Relaxed point defects in C6SH4Br2 (P21/c)

Each is one defect in a periodic cell, named by the atoms that it adds and removes. Nearby atoms may have rearranged, and its site needn't be the most stable one. Unless it was free, the lattice is the bulk crystal's, which may come from another functional.

C in place of one Br atom (Br23C73H48S12, charge -1, atomic moments summing to 1 μB), loosely relaxed in r2SCAN+rVV10:
156
Lattice="0 -11.7668 0 -12.2536 0 -0.5214 0.5947 0 -15.4606" pbc="T T T"
C -9.653 -8.327 -15.888
C -3.704 -8.462 -15.624
C -3.54 -4.485 -15.611
C -3.534 -0.533 -15.62
C -1.345 -11.246 -15.536
C -1.366 -3.396 -15.522
H -4.512 -8.93 -15.07
H -0.625 -7.052 -15.138
H -4.364 -4.986 -15.115
H -4.372 -1.008 -15.122
H -0.488 -10.887 -14.978
C -2.581 -8.008 -14.954
H -0.518 -3.017 -14.962
C -2.451 -4.001 -14.877
C -2.433 -0.074 -14.889
C -9.579 -0.582 -14.555
C -7.461 -11.303 -14.473
C -9.6 -8.427 -14.507
C -7.449 -7.451 -14.455
C -9.63 -4.545 -14.537
C -7.506 -3.507 -14.469
C -8.52 -7.994 -13.754
C -8.558 -4.097 -13.779
C -8.511 -0.144 -13.791
Br -11.085 -9.182 -13.577
Br -11.12 -5.293 -13.621
Br -11.069 -1.346 -13.647
Br -6.043 -2.855 -13.459
Br -6.004 -10.691 -13.428
Br -5.998 -6.781 -13.436
S -2.541 -8.147 -13.195
S -2.512 -4.193 -13.135
S -2.474 -0.306 -13.149
H -1.259 -7.798 -13.009
H -1.349 -11.387 -12.88
H -1.344 -3.584 -12.869
H -8.506 -8.073 -12.674
H -8.539 -4.198 -12.701
H -8.49 -0.262 -12.715
H -2.797 -10.052 -11.031
H -2.781 -6.176 -11.049
H -2.786 -2.229 -11.009
H -9.963 -9.548 -10.837
H -9.94 -5.688 -10.82
H -9.955 -1.677 -10.842
S -8.79 -10.143 -10.559
S -8.788 -2.283 -10.563
S -8.732 -6.201 -10.532
Br -5.31 -8.726 -10.308
Br -5.3 -4.818 -10.341
Br -5.299 -0.888 -10.301
Br -0.236 -11.158 -10.066
Br -0.224 -7.247 -10.072
C -2.794 -9.952 -9.952
C -2.781 -6.051 -9.973
Br -0.221 -3.314 -10.049
C -2.782 -2.118 -9.932
C -3.857 -9.36 -9.277
C -3.846 -5.453 -9.308
C -3.846 -1.523 -9.264
C -1.733 -10.39 -9.173
C -1.725 -6.484 -9.185
C -1.718 -2.553 -9.155
C -8.855 -9.932 -8.817
C -8.825 -6.004 -8.789
H -10.769 -5.039 -8.751
C -8.859 -2.079 -8.822
H -10.798 -8.97 -8.743
H -10.797 -1.108 -8.75
H -6.924 -10.874 -8.568
H -6.933 -3.036 -8.573
H -6.903 -6.959 -8.51
C -9.947 -9.334 -8.178
C -9.929 -5.406 -8.171
C -9.95 -1.479 -8.184
C -7.764 -10.398 -8.074
C -7.771 -2.555 -8.08
C -7.748 -6.477 -8.029
C -3.885 -9.211 -7.901
C -3.883 -5.305 -7.932
C -3.873 -1.373 -7.887
C -1.698 -10.267 -7.793
C -1.694 -6.354 -7.805
C -1.686 -2.43 -7.775
H -4.726 -8.735 -7.409
H -4.735 -4.842 -7.446
H -4.715 -0.895 -7.398
H -0.846 -10.625 -7.225
C -2.792 -9.67 -7.154
H -0.844 -6.706 -7.231
C -2.795 -5.76 -7.176
H -0.836 -2.79 -7.206
C -2.782 -1.834 -7.139
C -9.907 -9.21 -6.798
C -9.919 -5.294 -6.789
C -9.916 -1.365 -6.803
C -7.782 -10.25 -6.696
C -7.797 -6.339 -6.65
C -7.795 -2.411 -6.702
C -8.842 -9.648 -6.025
C -8.874 -5.746 -5.998
C -8.854 -1.811 -6.03
Br -11.396 -8.436 -5.898
Br -11.431 -4.531 -5.916
Br -11.405 -0.59 -5.907
Br -6.327 -10.874 -5.664
Br -6.347 -3.062 -5.674
Br -6.404 -7.028 -5.562
S -2.87 -9.445 -5.416
S -2.884 -5.519 -5.444
S -2.855 -1.614 -5.401
H -1.656 -9.95 -5.137
H -1.796 -6.245 -5.122
H -1.678 -2.197 -5.118
H -8.846 -1.701 -4.953
H -8.824 -9.522 -4.948
H -8.893 -5.657 -4.919
H -3.407 -7.594 -3.356
H -3.106 -11.399 -3.287
H -3.089 -3.622 -3.281
H -10.328 -4.227 -3.106
H -10.265 -0.267 -3.1
H -10.43 -7.84 -3.026
S -9.072 -11.463 -2.864
S -9.134 -3.667 -2.855
S -9.109 -7.658 -2.843
Br -0.73 -6.539 -2.521
Br -5.595 -4.968 -2.536
Br -5.6 -0.999 -2.545
Br -0.503 -10.368 -2.364
Br -0.519 -2.526 -2.355
C -5.617 -8.747 -2.251
C -3.34 -7.73 -2.282
C -3.077 -11.535 -2.213
C -3.076 -3.727 -2.204
C -4.444 -8.331 -1.58
C -2.238 -7.32 -1.573
C -1.997 -11.114 -1.454
C -4.131 -4.329 -1.527
C -4.128 -0.37 -1.534
C -2.008 -3.284 -1.441
C -9.127 -11.629 -1.119
C -9.136 -7.794 -1.094
C -9.184 -3.851 -1.113
H -11.12 -8.668 -0.975
H -11.125 -4.817 -1.013
H -11.066 -0.837 -1.036
H -7.222 -10.612 -0.891
H -7.14 -6.994 -0.904
H -7.253 -2.897 -0.89
C -10.271 -4.443 -0.458
C -10.215 -0.466 -0.474
C -8.037 -11.134 -0.388
C -8.011 -7.366 -0.376
C -8.088 -3.37 -0.385
C -2.1 -7.426 -0.188

H in place of one C atom (Br24C71H49S12, charge +1), loosely relaxed in r2SCAN+rVV10:
156
Lattice="0 -11.7668 0 -12.2536 0 -0.5214 0.5947 0 -15.4606" pbc="T T T"
C -9.657 -4.385 -15.878
C -9.695 -0.47 -15.886
C -7.542 -11.108 -15.791
C -7.506 -3.263 -15.762
C -3.593 -4.433 -15.557
C -1.397 -7.364 -15.526
C -1.367 -3.455 -15.45
H -4.463 -8.827 -15.167
H -4.639 -0.806 -15.242
H -1.551 -0.605 -15.199
H -4.442 -4.896 -15.066
H -0.532 -7.045 -14.954
C -2.503 -7.951 -14.895
H -0.489 -3.158 -14.886
C -2.478 -4.026 -14.81
C -2.561 -0.598 -14.796
C -9.638 -8.443 -14.578
C -9.606 -4.531 -14.501
C -9.627 -0.613 -14.512
C -7.532 -11.284 -14.415
C -7.526 -7.377 -14.444
C -7.51 -3.437 -14.387
C -8.584 -8 -13.791
Br -11.126 -9.262 -13.708
C -8.55 -4.078 -13.723
C -8.565 -0.161 -13.742
Br -11.078 -5.349 -13.601
Br -11.079 -1.45 -13.588
Br -6.073 -10.614 -13.401
Br -6.082 -6.728 -13.395
Br -6.056 -2.777 -13.36
S -2.585 -8.205 -13.161
S -2.546 -4.239 -13.077
S -2.705 -0.63 -13.129
H -1.314 -7.855 -12.885
H -1.25 -3.959 -12.828
H -1.381 -0.705 -12.843
H -8.581 -8.128 -12.714
H -8.533 -0.294 -12.667
H -8.532 -4.214 -12.648
H -2.849 -10.089 -11.088
H -2.843 -6.221 -11.03
H -2.842 -2.346 -10.965
H -10.056 -9.574 -10.847
H -10.041 -5.673 -10.787
H -9.968 -1.684 -10.799
S -8.855 -10.118 -10.59
S -8.831 -6.202 -10.538
S -8.795 -2.278 -10.533
Br -5.338 -8.726 -10.336
Br -5.322 -4.827 -10.288
Br -0.287 -11.215 -10.184
Br -5.3 -0.916 -10.228
Br -0.253 -7.287 -10.115
Br -0.227 -3.365 -10.075
C -2.829 -9.986 -10.011
C -2.811 -6.085 -9.956
C -2.792 -2.181 -9.896
C -1.757 -10.436 -9.256
C -3.876 -9.379 -9.325
C -3.855 -5.47 -9.274
C -1.733 -6.514 -9.196
C -3.833 -1.56 -9.215
C -1.705 -2.604 -9.147
C -8.895 -9.9 -8.85
H -10.845 -8.952 -8.757
C -8.867 -5.984 -8.798
C -8.85 -2.06 -8.794
H -10.818 -5.037 -8.696
H -10.797 -1.104 -8.722
H -6.955 -10.833 -8.616
H -6.93 -6.923 -8.575
H -6.917 -3.005 -8.545
C -9.983 -9.305 -8.201
C -9.942 -1.46 -8.156
C -7.791 -10.353 -8.118
C -7.76 -6.439 -8.071
C -9.952 -5.387 -8.144
C -7.754 -2.521 -8.053
C -1.701 -10.317 -7.876
C -3.876 -9.233 -7.948
C -3.852 -5.304 -7.899
C -1.672 -6.377 -7.818
C -1.641 -2.468 -7.77
C -3.826 -1.397 -7.839
H -4.703 -8.744 -7.444
H -4.68 -4.812 -7.399
H -0.846 -10.692 -7.322
H -0.813 -6.736 -7.263
H -4.652 -0.907 -7.335
C -2.782 -9.714 -7.219
C -2.753 -5.771 -7.166
H -0.78 -2.825 -7.216
C -2.726 -1.873 -7.116
C -9.923 -9.166 -6.823
C -9.886 -5.248 -6.767
C -9.897 -1.325 -6.778
C -7.792 -10.189 -6.743
C -7.751 -6.272 -6.697
C -7.766 -2.356 -6.678
C -8.844 -9.587 -6.062
C -8.8 -5.667 -6.013
C -8.824 -1.751 -6.01
Br -11.406 -8.392 -5.911
Br -11.392 -0.558 -5.882
Br -11.367 -4.482 -5.844
Br -6.312 -10.809 -5.728
Br -6.271 -6.9 -5.688
Br -6.3 -2.987 -5.651
S -2.83 -9.531 -5.475
S -2.79 -5.559 -5.424
S -2.764 -1.703 -5.372
H -1.608 -10.04 -5.243
H -1.582 -6.093 -5.179
H -1.575 -2.28 -5.132
H -8.815 -9.456 -4.987
H -8.767 -5.538 -4.939
H -8.808 -1.628 -4.935
H -3.121 -7.44 -3.297
H -2.801 -0.196 -3.277
H -10.275 -8.006 -3.151
H -3.107 -3.543 -3.212
H -10.196 -4.233 -3.095
H -10.074 -0.531 -3.113
S -9.089 -7.449 -2.856
S -9.205 -11.327 -2.8
S -9.124 -3.491 -2.784
Br -5.64 -8.793 -2.604
Br -5.545 -0.863 -2.649
Br -0.517 -10.307 -2.488
Br -5.645 -4.823 -2.51
Br -0.532 -6.419 -2.324
Br -0.508 -2.524 -2.255
C -2.955 -11.672 -2.24
C -3.113 -7.58 -2.222
C -3.094 -3.67 -2.135
C -2.098 -10.806 -1.657
C -4.183 -8.175 -1.563
C -4.102 -0.412 -1.559
C -4.172 -4.253 -1.468
C -2.033 -7.19 -1.441
C -2.005 -3.289 -1.367
C -9.221 -11.601 -1.065
H -11.103 -8.661 -1.072
C -9.172 -7.676 -1.119
C -9.179 -3.747 -1.05
H -11.094 -4.763 -0.987
H -11.138 -0.847 -0.986
H -7.323 -10.587 -0.826
H -7.258 -6.708 -0.836
H -7.275 -2.755 -0.788
H -2.261 -10.312 -0.704
C -10.261 -8.296 -0.495
C -8.094 -7.208 -0.358
C -4.204 -8.362 -0.19
C -4.247 -0.598 -0.191

H in place of one C atom (Br24C71H49S12, charge -1), loosely relaxed in r2SCAN+rVV10:
156
Lattice="0 -11.7668 0 -12.2536 0 -0.5214 0.5947 0 -15.4606" pbc="T T T"
C -9.752 -8.345 -15.871
C -9.678 -4.421 -15.844
C -3.539 -4.495 -15.608
C -1.386 -3.382 -15.523
C -1.07 -7.201 -15.338
H -4.364 -4.991 -15.109
H -4.341 -1.058 -15.148
H -0.499 -10.858 -15.023
H -0.542 -2.989 -14.966
C -2.46 -3.997 -14.871
C -2.429 -0.076 -14.92
C -2.163 -7.786 -14.785
H -0.193 -6.827 -14.826
C -9.549 -0.557 -14.591
C -7.428 -11.284 -14.549
C -9.665 -8.416 -14.492
C -7.51 -7.445 -14.527
C -9.595 -4.502 -14.463
C -7.463 -3.481 -14.468
C -8.558 -7.975 -13.782
C -8.473 -0.106 -13.842
C -8.5 -4.054 -13.741
Br -11.036 -1.31 -13.654
Br -5.951 -10.631 -13.555
Br -6 -6.801 -13.555
Br -11.127 -9.158 -13.514
Br -11.062 -5.215 -13.479
Br -5.979 -2.826 -13.486
S -2.455 -0.285 -13.179
S -2.539 -8.118 -13.125
S -2.511 -4.188 -13.13
H -1.29 -11.434 -12.923
H -1.325 -3.613 -12.871
H -8.444 -0.203 -12.765
H -8.509 -8.047 -12.703
H -8.455 -4.138 -12.663
H -1.382 -7.677 -12.598
H -2.789 -2.213 -11.055
H -2.851 -10.069 -11.019
H -2.757 -6.125 -11.006
H -9.994 -9.458 -10.899
H -9.944 -1.609 -10.871
H -9.895 -5.589 -10.85
S -8.853 -10.12 -10.642
S -8.795 -2.247 -10.59
S -8.728 -6.177 -10.532
Br -5.36 -8.729 -10.291
Br -5.312 -4.838 -10.327
Br -5.32 -0.906 -10.341
Br -0.261 -11.14 -10.083
Br -0.219 -3.292 -10.099
Br -0.199 -7.205 -10.002
C -2.791 -2.117 -9.976
C -2.834 -9.953 -9.942
C -2.779 -6.03 -9.927
C -3.892 -9.361 -9.259
C -3.866 -5.465 -9.27
C -3.863 -1.542 -9.304
C -1.76 -10.383 -9.176
C -1.728 -2.552 -9.2
C -1.731 -6.468 -9.131
C -8.892 -9.955 -8.896
H -10.818 -8.964 -8.767
C -8.86 -5.983 -8.793
H -10.791 -4.994 -8.793
C -8.875 -2.086 -8.846
H -10.807 -1.102 -8.774
H -6.982 -10.942 -8.693
H -6.959 -3.058 -8.593
H -6.964 -6.969 -8.469
C -7.806 -10.462 -8.177
C -9.965 -9.357 -8.226
C -9.973 -5.38 -8.195
C -9.97 -1.494 -8.207
C -7.801 -2.585 -8.099
C -7.813 -6.478 -8.006
C -3.905 -9.214 -7.882
C -3.931 -5.352 -7.892
C -3.898 -1.413 -7.925
C -1.712 -10.262 -7.796
C -1.703 -2.447 -7.818
C -1.73 -6.372 -7.749
H -4.746 -8.745 -7.381
H -4.8 -4.916 -7.41
H -4.749 -0.95 -7.435
H -0.851 -2.805 -7.25
H -0.851 -10.614 -7.24
H -0.885 -6.728 -7.169
C -2.806 -1.871 -7.178
C -2.804 -9.672 -7.146
C -2.851 -5.808 -7.126
C -7.8 -10.35 -6.796
C -9.901 -9.269 -6.843
C -10 -5.289 -6.813
C -9.951 -1.407 -6.824
C -7.841 -2.471 -6.719
C -7.893 -6.364 -6.626
C -8.836 -9.742 -6.092
C -8.982 -5.762 -6.002
Br -11.53 -4.547 -5.952
C -8.903 -1.878 -6.047
Br -11.374 -8.488 -5.917
Br -11.44 -0.625 -5.926
Br -6.337 -11.039 -5.82
Br -6.402 -3.137 -5.679
Br -6.563 -7.111 -5.508
S -2.861 -9.465 -5.409
S -2.962 -5.622 -5.391
S -2.893 -1.674 -5.438
H -1.658 -10.009 -5.155
H -1.691 -2.208 -5.162
H -1.873 -6.345 -5.067
H -8.794 -9.639 -5.013
H -8.905 -1.786 -4.968
H -9.032 -5.7 -4.922
H -3.124 -11.418 -3.326
H -3.1 -3.647 -3.284
H -10.236 -0.421 -3.137
H -10.595 -7.775 -2.974
H -10.383 -4.292 -3.036
S -9.081 -11.527 -2.931
S -9.259 -7.724 -2.878
S -9.187 -3.716 -2.827
Br -6.071 -9.078 -2.71
H -3.531 -7.773 -2.646
Br -5.561 -1.104 -2.581
Br -0.612 -6.396 -2.491
Br -5.563 -5.084 -2.538
Br -0.523 -10.344 -2.41
Br -0.551 -2.49 -2.363
C -3.085 -11.55 -2.253
C -3.087 -3.744 -2.206
C -3.077 -7.671 -1.67
C -4.119 -0.412 -1.566
C -2.011 -11.106 -1.495
C -4.129 -4.365 -1.526
C -2.029 -3.275 -1.443
C -1.894 -7.148 -1.311
C -9.114 -11.655 -1.183
C -9.265 -7.815 -1.125
C -9.198 -3.858 -1.082
H -11.059 -0.846 -1.055
H -7.205 -10.657 -0.996
H -7.274 -6.98 -0.998
H -11.223 -8.713 -0.934
H -11.146 -4.792 -0.909
H -7.256 -2.917 -0.921
C -8.018 -11.158 -0.467
C -10.199 -0.469 -0.512
H -3.959 -9.201 -0.446
C -3.739 -8.127 -0.409
C -8.124 -7.365 -0.448
C -8.082 -3.375 -0.387
H -4.723 -7.66 -0.277
C -4.112 -0.564 -0.19
C -1.949 -11.232 -0.115

H in place of one C atom (Br24C71H49S12, charge -3), loosely relaxed in r2SCAN+rVV10:
156
Lattice="0 -11.7668 0 -12.2536 0 -0.5214 0.5947 0 -15.4606" pbc="T T T"
C -9.6 -8.325 -15.8
C -7.388 -7.317 -15.746
H -0.666 -7.345 -15.303
H -4.296 -5.193 -15.169
H -4.345 -0.9 -15.15
H -0.498 -10.699 -15.033
H -0.62 -2.931 -15.048
C -2.447 -11.651 -14.933
C -2.472 -4.051 -14.948
C -3.775 -8.772 -14.8
C -7.594 -3.517 -14.703
C -2.562 -8.197 -14.603
C -9.713 -4.561 -14.606
C -9.768 -0.655 -14.639
C -7.625 -11.439 -14.464
C -9.532 -8.454 -14.422
C -7.406 -7.424 -14.367
H -4.408 -9.007 -13.958
C -8.593 -4.098 -13.931
Br -6.051 -2.864 -13.807
Br -11.319 -1.34 -13.774
C -8.721 -0.243 -13.833
C -8.454 -8.014 -13.671
Br -11.114 -5.325 -13.566
Br -11.01 -9.23 -13.499
Br -6.194 -10.873 -13.368
Br -6.002 -6.673 -13.328
S -2.536 -4.174 -13.195
S -2.48 -0.057 -13.179
H -1.091 -7.212 -13.015
H -1.332 -3.632 -12.952
H -1.815 -10.674 -12.927
S -2.109 -8.074 -12.882
H -8.491 -4.186 -12.858
H -8.756 -0.343 -12.757
H -8.427 -8.124 -12.595
H -2.775 -2.263 -11.121
H -9.642 -5.756 -11.031
H -2.787 -10.129 -10.902
H -2.626 -6.248 -10.884
H -9.95 -1.7 -10.907
H -10.058 -9.495 -10.753
S -8.448 -6.232 -10.636
S -8.785 -2.308 -10.629
S -8.914 -10.159 -10.536
Br -5.315 -0.965 -10.448
Br -5.317 -8.785 -10.287
Br -5.16 -4.891 -10.206
Br -0.212 -3.319 -10.125
C -2.779 -2.14 -10.045
Br -0.225 -11.156 -9.884
Br -0.063 -7.272 -9.903
C -2.799 -9.989 -9.83
C -2.625 -6.098 -9.809
C -3.855 -1.552 -9.392
C -1.718 -2.547 -9.253
C -3.875 -9.379 -9.196
C -3.695 -5.5 -9.157
H -10.553 -4.93 -9.054
C -1.739 -10.372 -9.023
C -1.568 -6.512 -9.011
C -8.672 -5.991 -8.913
C -8.834 -2.075 -8.888
C -8.873 -9.963 -8.793
H -10.753 -1.07 -8.812
H -6.974 -10.987 -8.669
H -10.765 -8.928 -8.589
H -6.927 -3.07 -8.637
H -6.831 -7.031 -8.456
C -9.788 -5.326 -8.398
C -9.909 -1.45 -8.249
C -7.762 -10.481 -8.122
C -9.897 -9.333 -8.081
C -7.682 -6.489 -8.058
C -7.752 -2.563 -8.145
C -3.89 -1.373 -8.021
C -1.688 -2.385 -7.878
C -3.912 -9.167 -7.831
C -3.733 -5.328 -7.785
C -1.716 -10.183 -7.65
C -1.541 -6.364 -7.634
H -4.743 -0.901 -7.545
H -4.761 -8.676 -7.364
H -4.586 -4.858 -7.308
H -0.83 -2.714 -7.304
C -2.792 -1.79 -7.257
H -0.861 -10.497 -7.061
H -0.691 -6.703 -7.053
C -2.822 -9.573 -7.043
C -2.641 -5.755 -7.012
C -9.882 -5.175 -7.024
C -9.867 -1.327 -6.868
C -7.769 -2.418 -6.767
C -7.694 -10.354 -6.743
C -9.773 -9.221 -6.702
C -7.825 -6.309 -6.69
Br -11.419 -4.32 -6.317
C -8.922 -5.652 -6.142
C -8.815 -1.794 -6.097
C -8.681 -9.714 -5.998
Br -11.35 -0.538 -5.977
Br -6.204 -11.075 -5.828
Br -11.146 -8.346 -5.712
Br -6.339 -3.112 -5.734
Br -6.564 -7.068 -5.495
S -2.864 -1.505 -5.531
S -2.953 -9.234 -5.319
S -2.747 -5.452 -5.296
H -1.729 -2.142 -5.203
H -9.033 -5.537 -5.069
H -1.709 -9.627 -4.986
H -8.807 -1.694 -5.018
H -8.576 -9.592 -4.923
H -1.61 -6.042 -4.852
H -3.078 -11.364 -3.335
H -3.686 -7.45 -3.348
H -3.2 -3.632 -3.336
H -10.641 -4.564 -3.177
H -10.223 -0.48 -3.146
S -9.531 -3.725 -3.001
S -9.09 -11.566 -2.9
S -9.135 -7.599 -2.753
H -10.456 -7.222 -2.809
Br -0.055 -6.01 -2.781
Br -6.271 -9.235 -2.72
C -3.085 -7.893 -2.583
Br -5.616 -5.137 -2.567
Br -5.504 -1.125 -2.562
Br -0.474 -10.303 -2.418
Br -0.7 -2.373 -2.432
C -3.05 -11.473 -2.259
C -3.154 -3.767 -2.264
C -4.153 -4.448 -1.581
C -4.083 -0.343 -1.578
C -1.982 -11.008 -1.504
C -2.103 -3.263 -1.519
C -2.641 -7.738 -1.438
C -9.426 -3.894 -1.264
C -9.204 -11.741 -1.157
H -7.478 -2.95 -1.192
H -11.185 -0.86 -1.156
C -9.097 -7.765 -1.01
H -11.349 -4.865 -1.011
H -7.275 -10.806 -0.852
H -11.067 -8.663 -0.888
H -7.138 -6.889 -0.81
C -8.279 -3.403 -0.619
C -10.342 -0.533 -0.557
C -10.464 -4.474 -0.517
C -8.13 -11.289 -0.377
H -4.734 -8.981 -0.343
C -4.117 -4.622 -0.208
C -4.102 -0.436 -0.196
C -1.937 -11.092 -0.125
C -2.226 -7.756 -0.132
C -2.035 -3.374 -0.139

H in place of one C atom (Br24C71H49S12, charge -2, atomic moments summing to 0.5 μB), loosely relaxed in r2SCAN+rVV10:
156
Lattice="0 -11.7668 0 -12.2536 0 -0.5214 0.5947 0 -15.4606" pbc="T T T"
C -9.543 -8.328 -15.864
C -7.343 -7.305 -15.765
C -1.711 -7.577 -15.534
H -0.716 -7.208 -15.295
H -4.384 -5.039 -15.175
H -0.588 -2.987 -15.064
H -4.376 -0.974 -15.137
H -0.544 -10.743 -15.01
C -2.496 -4.01 -14.958
C -2.472 -11.734 -14.918
C -3.769 -8.691 -14.794
C -7.612 -3.522 -14.656
C -9.723 -4.584 -14.591
C -9.767 -0.66 -14.633
C -7.63 -11.437 -14.453
C -9.505 -8.452 -14.485
C -2.56 -8.106 -14.532
C -7.386 -7.418 -14.388
H -4.379 -9.071 -13.988
C -8.617 -4.114 -13.9
Br -11.318 -1.354 -13.772
C -8.724 -0.246 -13.823
C -8.445 -8.011 -13.71
Br -6.087 -2.858 -13.736
Br -10.992 -9.242 -13.587
Br -11.132 -5.347 -13.562
Br -6.206 -10.865 -13.341
Br -5.985 -6.683 -13.335
S -2.56 -4.152 -13.206
S -2.533 -0.105 -13.167
H -0.992 -7.301 -12.968
H -1.314 -3.709 -12.961
H -1.722 -10.822 -12.919
S -2.076 -8.075 -12.829
H -8.528 -4.201 -12.825
H -8.76 -0.347 -12.747
H -8.438 -8.121 -12.633
H -2.771 -2.264 -11.112
H -9.67 -5.725 -11.002
H -2.818 -10.147 -10.944
H -2.633 -6.207 -10.876
H -9.955 -1.716 -10.911
H -10.047 -9.467 -10.767
S -8.482 -6.234 -10.63
S -8.779 -2.303 -10.632
S -8.92 -10.157 -10.547
Br -5.309 -0.965 -10.429
Br -5.325 -8.787 -10.302
Br -5.169 -4.884 -10.182
Br -0.206 -3.32 -10.128
Br -0.232 -11.155 -9.962
C -2.773 -2.141 -10.036
C -2.812 -9.999 -9.873
Br -0.068 -7.258 -9.909
C -2.63 -6.078 -9.8
C -3.848 -1.556 -9.378
C -3.879 -9.388 -9.228
C -1.709 -2.551 -9.248
C -1.736 -10.383 -9.088
C -3.701 -5.49 -9.139
C -1.568 -6.499 -9.013
H -10.564 -4.944 -9.007
C -8.678 -6.003 -8.902
C -8.838 -2.072 -8.892
C -8.883 -9.96 -8.803
H -10.762 -1.077 -8.819
H -6.977 -10.971 -8.67
H -10.785 -8.939 -8.608
H -6.927 -3.057 -8.636
H -6.825 -7.037 -8.48
C -9.787 -5.344 -8.366
C -9.917 -1.454 -8.253
C -7.771 -10.47 -8.127
C -9.916 -9.338 -8.096
C -7.674 -6.504 -8.066
C -7.755 -2.556 -8.147
C -3.882 -1.386 -8.005
C -3.902 -9.178 -7.861
C -1.679 -2.398 -7.872
C -3.731 -5.329 -7.765
C -1.7 -10.202 -7.715
C -1.534 -6.362 -7.634
H -4.737 -0.919 -7.526
H -4.743 -8.687 -7.383
H -4.582 -4.864 -7.279
H -0.821 -2.732 -7.3
C -2.784 -1.81 -7.247
H -0.843 -10.524 -7.134
C -2.803 -9.598 -7.097
H -0.679 -6.703 -7.062
C -2.632 -5.76 -7.005
C -9.861 -5.202 -6.99
C -9.881 -1.329 -6.873
C -7.776 -2.409 -6.77
C -7.706 -10.34 -6.748
C -9.795 -9.227 -6.718
C -7.798 -6.331 -6.696
Br -11.387 -4.349 -6.254
C -8.887 -5.681 -6.125
C -8.826 -1.79 -6.101
C -8.702 -9.708 -6.009
Br -11.37 -0.545 -5.981
Br -6.212 -11.043 -5.819
Br -11.167 -8.355 -5.724
Br -6.342 -3.094 -5.735
Br -6.498 -7.075 -5.532
S -2.861 -1.553 -5.516
S -2.894 -9.339 -5.367
S -2.72 -5.477 -5.282
H -1.697 -2.148 -5.208
H -1.609 -9.631 -5.089
H -8.978 -5.57 -5.05
H -8.821 -1.691 -5.022
H -8.61 -9.585 -4.934
H -1.558 -6.04 -4.873
H -3.796 -7.505 -3.404
H -3.206 -3.59 -3.352
H -3.117 -11.423 -3.319
H -10.584 -4.588 -3.152
H -10.214 -0.466 -3.154
S -9.495 -3.746 -2.973
S -9.083 -11.558 -2.888
H -10.352 -7.255 -2.898
S -9.024 -7.602 -2.795
Br -0.04 -6.138 -2.715
Br -6.088 -9.244 -2.637
Br -5.67 -5.017 -2.584
C -3.305 -7.531 -2.464
Br -5.55 -1.144 -2.543
Br -0.56 -10.258 -2.398
Br -0.659 -2.424 -2.444
C -3.169 -3.721 -2.279
C -3.085 -11.531 -2.242
C -4.198 -4.353 -1.594
C -4.118 -0.4 -1.564
C -2.028 -11.047 -1.486
C -2.096 -3.261 -1.534
C -2.766 -7.527 -1.376
C -9.412 -3.912 -1.234
H -11.177 -0.877 -1.152
C -9.203 -11.742 -1.148
C -9.031 -7.763 -1.053
H -7.478 -2.942 -1.135
H -10.992 -8.682 -0.972
H -11.332 -4.897 -1.011
H -7.277 -10.8 -0.837
H -7.09 -6.863 -0.813
C -8.281 -3.406 -0.574
C -10.34 -0.54 -0.551
C -10.457 -4.499 -0.504
C -8.132 -11.285 -0.366
H -4.732 -8.798 -0.353
C -4.174 -4.518 -0.22
C -2.028 -3.385 -0.154
C -4.133 -0.506 -0.181
C -1.981 -11.142 -0.105
